Relaxed structures: Ca3PSb

In Ca3PSb, every Ca atom was replaced by Mg, Sr, Ba or Pb. Each began in the structure of Ca3PSb, and the atoms and the lattice relaxed within its symmetry.

Ba3PSb (Pmm2), unstable to distortion according to a learned potential, relaxed in PBEsol (VASP):
{"group": "Pmm2", "cell": {"a": 5.008, "b": 5.914, "c": 7.799}, "sites": [["Ba", "1a", 0, 0, 0.2014], ["Ba", "1d", 0.5, 0.5, 0.0979], ["Ba", "1d", 0.5, 0.5, 0.6119], ["P", "1b", 0, 0.5, 0.3511], ["Sb", "1c", 0.5, 0, 0.8816]]}

Sr3PSb (Pmm2), held on the lattice of Ca3PSb, relaxed in PBEsol (VASP):
{"group": "Pmm2", "cell": {"a": 4.565, "b": 5.253, "c": 7.021}, "sites": [["P", "1b", 0, 0.5, 0.3596], ["Sb", "1c", 0.5, 0, 0.8664], ["Sr", "1a", 0, 0, 0.2052], ["Sr", "1d", 0.5, 0.5, 0.0994], ["Sr", "1d", 0.5, 0.5, 0.6132]]}
